Relaxed structures: Fm-3m BaO(100) on Fm-3m KI(110)

9 cells of BaO(100) on 4 of KI(110), with [01-2] along [1-1-1]; the film is strained by +3.8% and −2.1% in the plane and −0.4% along its normal. The learned potential PET-MAD placed the film on the substrate, for up to three pairs of terminations. DFT then relaxed up to 6 Å on each side of the interface, with the rest of the substrate held and the rest of the film rigid, and the same atoms of each slab alone.

The interface (63 Ba, 32 I, 32 K and 63 O atoms), relaxed in r2SCAN+rVV10:
190
Lattice="9.9177 7.0129 0 -9.9177 7.0129 0 0 0 50.4" pbc="T T F"
I -7.434 7.013 6.717
I -2.475 7.013 6.717
I 2.484 7.013 6.717
I 7.442 7.013 6.717
K -2.479 3.503 6.83
K 2.48 3.503 6.83
K -2.479 10.516 6.83
K 2.48 10.516 6.83
K 0.004 0.001 9.139
K -4.955 7.014 9.139
K 0.004 7.014 9.139
K 4.963 7.014 9.139
I -4.959 3.508 9.181
I 0 3.509 9.181
I 4.958 3.508 9.181
I 0 10.521 9.181
K -2.479 3.506 11.657
K 2.479 3.506 11.657
I -7.438 7.013 11.657
I -2.479 7.013 11.657
I 2.479 7.013 11.657
I 7.438 7.013 11.657
K -2.479 10.519 11.657
K 2.479 10.519 11.657
K 0 0 14.136
I -4.959 3.506 14.136
I 0 3.506 14.136
I 4.959 3.506 14.136
K -4.959 7.013 14.136
K 0 7.013 14.136
K 4.959 7.013 14.136
I 0 10.519 14.136
K -2.479 3.506 16.616
K 2.479 3.506 16.616
I -7.438 7.013 16.616
I -2.479 7.013 16.616
I 2.479 7.013 16.616
I 7.438 7.013 16.616
K -2.479 10.519 16.616
K 2.479 10.519 16.616
K 0 0 19.095
I -4.959 3.506 19.095
I 0 3.506 19.095
I 4.959 3.506 19.095
K -4.959 7.013 19.095
K 0 7.013 19.095
K 4.959 7.013 19.095
I 0 10.519 19.095
K 2.475 3.499 21.438
K -2.51 3.476 21.515
K -2.46 10.541 21.516
I -2.456 7.009 21.599
K 2.478 10.519 21.63
I -7.369 7.003 21.707
I 2.478 7.018 21.699
I 7.465 7.007 21.738
I 0.04 3.433 23.743
I 4.894 3.563 23.749
I -4.877 3.644 23.968
I -0.101 10.387 23.976
K -0.08 6.801 24.094
K -4.745 7.217 24.145
K -9.775 7.012 24.239
K 4.937 6.977 24.239
O 0.363 0.267 27.096
O 4.78 6.618 27.105
Ba -0.156 3.033 27.21
Ba -3.436 5.293 27.189
O -0.742 5.898 27.215
Ba 2.059 6.111 27.25
O -4.045 7.996 27.183
Ba -1.263 8.575 27.209
Ba 4.232 9.316 27.233
Ba -4.554 10.804 27.203
Ba 1.002 11.55 27.216
Ba 7.554 6.916 27.265
Ba -6.791 7.744 27.266
O -6.324 5.07 27.426
O 1.534 8.813 27.409
O -2.875 2.611 27.462
O 2.541 3.425 27.478
O -1.947 11.251 27.472
Ba 0.394 0.298 29.906
O -0.161 3.021 29.917
O 5.345 3.816 29.914
O -3.431 5.397 29.852
Ba -0.715 5.772 29.89
O 2.073 6.161 29.86
Ba 4.803 6.54 29.902
O 7.56 6.929 29.872
O -6.792 7.702 29.869
Ba -4.004 8.086 29.888
O -1.291 8.467 29.862
O 4.242 9.24 29.903
O 0.95 11.63 29.895
Ba -2.905 2.648 29.974
Ba 2.598 3.425 29.987
Ba -6.211 4.984 29.957
Ba 1.5 8.873 29.954
Ba -1.81 11.21 29.977
O 0.391 0.305 32.694
O -2.915 2.643 32.694
Ba -0.16 3.033 32.694
O 2.595 3.422 32.694
Ba 5.35 3.812 32.694
O -6.221 4.981 32.694
Ba -3.466 5.37 32.694
O -0.711 5.76 32.694
Ba 2.044 6.149 32.694
O 4.799 6.539 32.694
Ba 7.553 6.929 32.694
Ba -6.772 7.708 32.694
O -4.017 8.098 32.694
Ba -1.262 8.487 32.694
O 1.493 8.877 32.694
Ba 4.248 9.266 32.694
O -1.813 11.214 32.694
Ba 0.942 11.604 32.694
Ba 0.391 0.305 35.441
Ba -2.915 2.643 35.441
O -0.16 3.033 35.441
Ba 2.595 3.422 35.441
O 5.35 3.812 35.441
Ba -6.221 4.981 35.441
O -3.466 5.37 35.441
Ba -0.711 5.76 35.441
O 2.044 6.149 35.441
Ba 4.799 6.539 35.441
O 7.553 6.929 35.441
O -6.772 7.708 35.441
Ba -4.017 8.098 35.441
O -1.262 8.487 35.441
Ba 1.493 8.877 35.441
O 4.248 9.266 35.441
Ba -1.813 11.214 35.441
O 0.942 11.604 35.441
O 0.391 0.305 38.187
O -2.915 2.643 38.187
Ba -0.16 3.033 38.187
O 2.595 3.422 38.187
Ba 5.35 3.812 38.187
O -6.221 4.981 38.187
Ba -3.466 5.37 38.187
O -0.711 5.76 38.187
Ba 2.044 6.149 38.187
O 4.799 6.539 38.187
Ba 7.553 6.929 38.187
Ba -6.772 7.708 38.187
O -4.017 8.098 38.187
Ba -1.262 8.487 38.187
O 1.493 8.877 38.187
Ba 4.248 9.266 38.187
O -1.813 11.214 38.187
Ba 0.942 11.604 38.187
Ba 0.395 0.31 40.951
Ba -2.911 2.648 40.951
O -0.169 3.03 41.011
Ba 2.599 3.427 40.951
O 5.341 3.809 41.011
Ba -6.217 4.985 40.951
O -3.475 5.367 41.011
Ba -0.707 5.764 40.951
O 2.035 6.146 41.011
Ba 4.803 6.544 40.951
O 7.545 6.926 41.011
O -6.78 7.705 41.011
Ba -4.013 8.102 40.951
O -1.271 8.484 41.011
Ba 1.497 8.881 40.951
O 4.239 9.263 41.011
Ba -1.809 11.219 40.951
O 0.933 11.601 41.011
O 0.388 0.287 43.526
O -2.917 2.625 43.526
O 2.592 3.404 43.526
O -6.223 4.962 43.526
O -0.713 5.742 43.526
O 4.796 6.521 43.526
O -4.019 8.079 43.526
O 1.49 8.858 43.526
O -1.815 11.196 43.526
Ba -0.161 3.03 43.657
Ba 5.349 3.809 43.657
Ba -3.466 5.368 43.657
Ba 2.043 6.147 43.657
Ba 7.553 6.926 43.657
Ba -6.772 7.705 43.657
Ba -1.263 8.485 43.657
Ba 4.247 9.264 43.657
Ba 0.941 11.601 43.657

The strained slab of Fm-3m BaO(100) alone (63 Ba and 63 O atoms), relaxed in r2SCAN+rVV10:
126
Lattice="9.9177 7.0129 0 -9.9177 7.0129 0 0 0 30.24" pbc="T T F"
Ba -0.146 3.023 6.914
Ba 5.361 3.802 6.914
Ba -3.453 5.36 6.913
Ba 2.057 6.138 6.913
Ba 7.568 6.92 6.912
Ba -6.758 7.696 6.914
Ba -1.248 8.48 6.912
Ba 4.262 9.257 6.912
Ba 0.954 11.593 6.915
O -2.895 2.621 7.044
O 2.614 3.406 7.044
O -6.196 4.96 7.044
O -0.69 5.74 7.045
O 4.821 6.52 7.044
O -9.506 7.299 7.044
O -3.999 8.079 7.044
O 1.512 8.858 7.044
O -1.79 11.192 7.044
O -0.143 3.025 9.541
O 5.367 3.806 9.541
O -3.449 5.365 9.541
O 2.062 6.143 9.541
O 7.572 6.922 9.541
O -6.757 7.702 9.54
O -1.247 8.48 9.541
O 4.265 9.259 9.542
O 0.96 11.597 9.541
Ba 0.406 0.301 9.618
Ba -2.9 2.634 9.619
Ba 2.611 3.417 9.62
Ba -6.205 4.976 9.62
Ba -0.698 5.755 9.618
Ba 4.812 6.534 9.618
Ba -3.999 8.092 9.618
Ba 1.51 8.87 9.618
Ba -1.798 11.21 9.619
O 0.41 0.304 12.38
O -2.896 2.641 12.38
Ba -0.141 3.031 12.38
O 2.614 3.421 12.38
Ba 5.369 3.81 12.38
O -6.202 4.979 12.38
Ba -3.447 5.369 12.38
O -0.692 5.758 12.38
Ba 2.063 6.148 12.38
O 4.818 6.537 12.38
Ba 7.573 6.927 12.38
Ba -6.753 7.706 12.38
O -3.998 8.096 12.38
Ba -1.243 8.486 12.38
O 1.512 8.875 12.38
Ba 4.267 9.265 12.38
O -1.794 11.213 12.38
Ba 0.961 11.602 12.38
Ba 0.41 0.304 15.127
Ba -2.896 2.641 15.127
O -0.141 3.031 15.127
Ba 2.614 3.421 15.127
O 5.369 3.81 15.127
Ba -6.202 4.979 15.127
O -3.447 5.369 15.127
Ba -0.692 5.758 15.127
O 2.063 6.148 15.127
Ba 4.818 6.537 15.127
O 7.573 6.927 15.127
O -6.753 7.706 15.127
Ba -3.998 8.096 15.127
O -1.243 8.486 15.127
Ba 1.512 8.875 15.127
O 4.267 9.265 15.127
Ba -1.794 11.213 15.127
O 0.961 11.602 15.127
O 0.41 0.304 17.873
O -2.896 2.641 17.873
Ba -0.141 3.031 17.873
O 2.614 3.421 17.873
Ba 5.369 3.81 17.873
O -6.202 4.979 17.873
Ba -3.447 5.369 17.873
O -0.692 5.758 17.873
Ba 2.063 6.148 17.873
O 4.818 6.537 17.873
Ba 7.573 6.927 17.873
Ba -6.753 7.706 17.873
O -3.998 8.096 17.873
Ba -1.243 8.486 17.873
O 1.512 8.875 17.873
Ba 4.267 9.265 17.873
O -1.794 11.213 17.873
Ba 0.961 11.602 17.873
Ba 0.414 0.308 20.636
Ba -2.891 2.646 20.636
Ba 2.618 3.425 20.636
Ba -6.197 4.984 20.636
Ba -0.688 5.763 20.636
Ba 4.822 6.542 20.636
Ba -3.993 8.101 20.636
Ba 1.516 8.88 20.636
Ba -1.79 11.217 20.636
O -0.15 3.028 20.697
O 5.36 3.807 20.697
O -3.455 5.366 20.697
O 2.054 6.145 20.697
O 7.564 6.924 20.697
O -6.761 7.703 20.697
O -1.251 8.482 20.697
O 4.258 9.262 20.697
O 0.953 11.599 20.697
O -2.898 2.623 23.212
O 2.612 3.402 23.212
O -6.204 4.961 23.212
O -0.694 5.74 23.212
O 4.816 6.519 23.212
O -9.51 7.298 23.212
O -4 8.078 23.212
O 1.51 8.857 23.212
O -1.796 11.194 23.212
Ba -0.141 3.029 23.343
Ba 5.368 3.808 23.343
Ba -3.447 5.366 23.343
Ba 2.063 6.145 23.343
Ba 7.572 6.925 23.343
Ba -6.753 7.704 23.343
Ba -1.243 8.483 23.343
Ba 4.266 9.262 23.343
Ba 0.961 11.6 23.343
